Relaxed surfaces of TiHf2Zn3Pt3 (Pnma)

Miller indices refer to the conventional cell with roughly a = 6.6 Å, b = 12.0 Å, c = 7.6 Å. A slab's termination, or an adsorbate's site, needn't be the most stable one. Unless it was free, the lattice is the bulk crystal's, which may come from another functional.

A (120) slab (24 Hf, 36 Pt, 12 Ti and 36 Zn atoms), relaxed in r2SCAN:
108
Lattice="7.4976 0 0 0 17.9131 0 0 0 28.9829" pbc="T T F"
Zn 0.481 1.032 7.709
Hf 5.004 1.376 7.963
Pt 4.536 3.938 8.023
Zn 7.093 3.422 8.062
Zn 3.101 5.972 8.499
Pt 2.689 0.417 8.597
Hf 6.034 6.261 8.563
Zn 4.032 8.413 8.808
Ti 2.281 2.927 8.927
Pt 6.504 8.97 8.877
Pt 0.834 5.278 9.283
Zn 0.536 11.002 9.258
Ti 5.178 11.324 9.388
Pt 4.69 14.024 9.446
Hf 1.345 8.022 9.621
Zn 7.176 13.51 9.597
Zn 3.258 16.115 9.889
Pt 6.735 1.231 9.978
Pt 2.889 10.396 9.964
Hf 6.177 16.523 9.989
Hf 2.385 13.072 10.328
Hf 5.119 3.778 10.53
Zn 4.233 0.795 10.615
Pt 0.946 15.503 10.723
Pt 4.571 6.537 10.776
Zn 0.441 3.27 11.005
Ti 1.533 0.199 11.081
Ti 6.099 8.983 11.327
Zn 6.973 5.963 11.366
Pt 2.879 2.809 11.472
Pt 6.656 11.652 11.482
Hf 2.316 5.498 11.744
Zn 3.282 8.476 11.782
Zn 4.227 11.104 12.032
Hf 5.151 14.128 11.984
Pt 0.781 8.009 12.22
Pt 4.573 16.745 12.263
Hf 1.416 10.656 12.477
Zn 0.479 13.634 12.52
Hf 6.241 1.387 12.673
Zn 7.107 16.317 12.757
Pt 2.921 13.175 12.963
Pt 6.659 4.059 13.119
Zn 3.367 0.915 13.229
Ti 2.364 15.763 13.272
Ti 5.124 6.698 13.423
Zn 4.228 3.649 13.505
Pt 0.943 0.402 13.709
Pt 4.608 9.253 13.83
Zn 0.442 6.105 13.985
Hf 1.423 3.108 14.066
Hf 6.102 11.845 14.182
Zn 7.04 8.856 14.279
Pt 2.956 5.679 14.4
Pt 6.705 14.476 14.583
Zn 3.291 11.299 14.704
Hf 2.353 8.31 14.801
Hf 5.172 17.047 14.917
Zn 4.191 14.05 14.998
Pt 0.86 10.902 15.153
Pt 4.692 1.84 15.274
Zn 0.479 16.506 15.478
Ti 1.375 13.457 15.56
Ti 6.113 4.392 15.711
Zn 7.116 1.327 15.754
Pt 2.91 16.096 15.864
Pt 6.67 6.98 16.02
Zn 3.358 3.837 16.225
Hf 2.492 0.855 16.309
Zn 4.228 6.521 16.462
Hf 5.164 9.499 16.506
Pt 0.824 3.41 16.72
Pt 4.529 12.146 16.763
Hf 1.402 6.027 16.999
Zn 0.478 9.051 16.951
Zn 7.031 11.679 17.201
Hf 6.065 14.657 17.239
Pt 2.907 8.503 17.501
Pt 6.628 17.346 17.51
Zn 3.224 14.192 17.617
Ti 2.35 11.172 17.656
Ti 5.282 2.043 17.902
Zn 4.19 16.885 17.978
Pt 0.823 13.618 18.207
Pt 4.695 4.652 18.26
Zn 0.484 1.446 18.368
Hf 1.37 16.377 18.453
Hf 6.133 7.083 18.655
Pt 2.987 1.011 19.005
Hf 2.429 3.632 18.994
Pt 6.638 9.759 19.019
Zn 7.007 4.04 19.094
Zn 3.427 6.645 19.386
Hf 5.093 12.133 19.362
Pt 0.941 6.131 19.537
Ti 1.43 8.831 19.595
Zn 4.285 9.153 19.725
Pt 4.583 14.877 19.7
Pt 2.755 11.185 20.105
Ti 6.029 17.228 20.056
Zn 0.283 11.742 20.175
Pt 6.438 1.825 20.386
Hf 2.285 13.894 20.419
Zn 6.85 14.183 20.484
Zn 3.344 16.733 20.921
Hf 1.256 0.866 21.02
Pt 0.788 16.217 20.96
Zn 4.23 1.21 21.274
